Relaxed structures: P4/nmm LaOBr(001) on P42/mnm TiO2(100)

3 cells of LaOBr(001) on 4 of TiO2(100), with [110] along [001]; the film is strained by +4.4% and +0.9% in the plane and −3.3% along its normal. The learned potential PET-MAD placed the film on the substrate, for up to three pairs of terminations. DFT then relaxed up to 6 Å on each side of the interface, with the rest of the substrate held and the rest of the film rigid, and the same atoms of each slab alone.

The interface (18 Br, 18 La, 82 O and 32 Ti atoms), relaxed in r2SCAN+rVV10:
150
Lattice="-5.9148 0 0 -2.9574 -9.175 0 0 0 53.76" pbc="T T F"
O -5.917 -7.46 6.886
O -2.959 -7.46 6.886
O -5.917 -2.873 6.886
O -2.959 -2.873 6.886
Ti -7.397 -6.964 7.861
Ti -4.44 -6.964 7.861
Ti -4.44 -2.377 7.861
Ti -1.482 -2.377 7.861
O -5.912 -5.762 8.643
O -2.955 -5.762 8.643
O -5.912 -1.175 8.643
O -2.955 -1.175 8.643
O -7.393 -8.17 9.23
O -4.435 -8.17 9.23
O -4.435 -3.583 9.23
O -1.478 -3.583 9.23
Ti -5.925 -4.62 10.103
Ti -2.967 -4.62 10.103
Ti -5.925 -0.033 10.103
Ti -2.967 -0.033 10.103
O -7.394 -5.435 10.998
O -4.437 -5.435 10.998
O -4.437 -0.848 10.998
O -1.479 -0.848 10.998
O -5.914 -7.725 11.512
O -2.957 -7.725 11.512
O -5.914 -3.138 11.512
O -2.957 -3.138 11.512
Ti -7.393 -6.881 12.416
Ti -4.436 -6.881 12.416
Ti -4.436 -2.294 12.416
Ti -1.479 -2.294 12.416
O -5.915 -5.983 13.314
O -2.957 -5.983 13.314
O -5.915 -1.396 13.314
O -2.957 -1.396 13.314
O -7.393 -8.277 13.812
O -4.436 -8.277 13.812
O -4.436 -3.689 13.812
O -1.479 -3.689 13.812
Ti -5.915 -4.588 14.71
Ti -2.957 -4.588 14.71
Ti -2.957 0 14.71
Ti 0 0 14.71
O -7.394 -5.485 15.608
O -4.436 -5.485 15.608
O -4.436 -0.898 15.608
O -1.479 -0.898 15.608
O -5.915 -7.779 16.106
O -2.957 -7.779 16.106
O -5.915 -3.192 16.106
O -2.957 -3.192 16.106
Ti -7.393 -6.881 17.004
Ti -4.436 -6.881 17.004
Ti -4.436 -2.294 17.004
Ti -1.479 -2.294 17.004
O -5.915 -5.983 17.902
O -2.957 -5.983 17.902
O -5.915 -1.396 17.902
O -2.957 -1.396 17.902
O -7.393 -8.277 18.4
O -4.436 -8.277 18.4
O -4.436 -3.689 18.4
O -1.479 -3.689 18.4
Ti -5.915 -4.588 19.298
Ti -2.957 -4.588 19.298
Ti -2.957 0 19.298
Ti 0 0 19.298
O -7.394 -5.446 20.192
O -4.436 -5.446 20.192
O -4.437 -0.86 20.192
O -1.478 -0.86 20.192
O -5.915 -7.745 20.718
O -2.957 -7.74 20.714
O -5.915 -3.159 20.718
O -2.957 -3.159 20.717
Ti -7.395 -6.907 21.607
Ti -4.433 -6.907 21.608
Ti -4.434 -2.326 21.61
Ti -1.48 -2.326 21.61
O -5.915 -5.873 22.453
O -2.957 -5.864 22.471
O -5.915 -1.286 22.46
O -2.957 -1.284 22.454
O -7.401 -8.061 23.062
O -4.429 -8.061 23.062
O -4.436 -3.475 23.069
O -1.479 -3.475 23.069
Ti -5.915 -4.678 23.831
Ti -5.915 -0.088 23.838
Ti -2.957 -0.078 23.834
Ti -2.958 -4.667 23.867
O -7.383 -5.207 24.801
O -4.447 -5.207 24.801
O -4.428 -0.614 24.789
O -1.487 -0.614 24.788
Br -5.916 -6.899 27.332
Br -2.958 -3.521 27.309
Br -5.916 -0.601 27.547
La -2.958 -6.748 28.918
La -5.916 -3.651 28.923
La -2.958 -0.607 28.932
O -7.395 -5.197 30.014
O -4.437 -5.197 30.015
O -7.393 -8.243 30.084
O -4.438 -8.243 30.084
O -4.435 -2.156 30.076
O -1.482 -2.156 30.076
La -5.916 -6.721 31.197
La -2.958 -3.676 31.198
La -5.916 -0.61 31.203
Br -2.958 -6.727 32.651
Br -5.916 -3.669 32.651
Br -2.958 -0.611 32.651
Br -5.916 -6.726 34.593
Br -2.958 -3.668 34.593
Br -5.916 -0.61 34.593
La -2.959 -6.726 36.058
La -5.916 -3.667 36.058
La -2.959 -0.609 36.058
O -7.396 -8.255 37.2
O -4.439 -8.255 37.2
O -7.397 -5.197 37.2
O -4.438 -5.197 37.2
O -4.439 -2.139 37.2
O -1.481 -2.138 37.2
La -5.916 -6.724 38.343
La -2.958 -3.666 38.343
La -5.916 -0.607 38.343
Br -2.958 -6.727 39.807
Br -5.916 -3.669 39.807
Br -2.958 -0.611 39.807
Br -5.916 -6.726 41.75
Br -2.958 -3.668 41.75
Br -5.916 -0.61 41.75
La -2.958 -6.724 43.208
La -5.916 -3.665 43.208
La -2.958 -0.607 43.208
O -7.389 -8.255 44.355
O -4.432 -8.25 44.353
O -7.389 -5.192 44.353
O -4.432 -5.197 44.355
O -4.432 -2.134 44.353
O -1.474 -2.139 44.355
La -5.91 -6.72 45.494
La -2.953 -3.662 45.494
La -5.91 -0.603 45.494
Br -2.954 -6.727 47.048
Br -5.912 -3.669 47.048
Br -2.954 -0.61 47.048

The strained slab of P4/nmm LaOBr(001) alone (18 Br, 18 La and 18 O atoms), relaxed in r2SCAN+rVV10:
54
Lattice="-5.9148 0 0 -2.9574 -9.175 0 0 0 33.6" pbc="T T F"
Br -5.919 -6.721 6.966
Br -2.961 -3.661 6.966
Br -5.919 -0.604 6.965
La -2.961 -6.714 8.515
La -5.918 -3.654 8.515
La -2.961 -0.597 8.515
O -7.397 -8.246 9.653
O -4.44 -8.246 9.653
O -7.397 -5.187 9.653
O -4.44 -5.187 9.653
O -4.44 -2.129 9.653
O -1.482 -2.129 9.653
La -5.919 -6.714 10.793
La -2.961 -3.656 10.793
La -5.919 -0.597 10.794
Br -2.962 -6.718 12.253
Br -5.919 -3.66 12.253
Br -2.962 -0.602 12.253
Br -5.919 -6.717 14.195
Br -2.962 -3.659 14.195
Br -5.919 -0.6 14.195
La -2.962 -6.716 15.66
La -5.92 -3.658 15.66
La -2.962 -0.6 15.66
O -7.399 -8.246 16.803
O -4.443 -8.246 16.802
O -7.4 -5.188 16.802
O -4.441 -5.187 16.803
O -4.443 -2.13 16.802
O -1.484 -2.129 16.803
La -5.919 -6.715 17.945
La -2.962 -3.656 17.945
La -5.919 -0.598 17.945
Br -2.962 -6.718 19.41
Br -5.919 -3.66 19.41
Br -2.962 -0.602 19.41
Br -5.919 -6.717 21.352
Br -2.962 -3.659 21.352
Br -5.919 -0.6 21.352
La -2.962 -6.714 22.81
La -5.919 -3.656 22.81
La -2.962 -0.598 22.81
O -7.393 -8.246 23.957
O -4.435 -8.241 23.955
O -7.393 -5.183 23.955
O -4.435 -5.188 23.957
O -4.435 -2.124 23.955
O -1.478 -2.13 23.957
La -5.913 -6.71 25.096
La -2.956 -3.652 25.096
La -5.913 -0.594 25.096
Br -2.958 -6.718 26.65
Br -5.915 -3.659 26.65
Br -2.958 -0.601 26.65
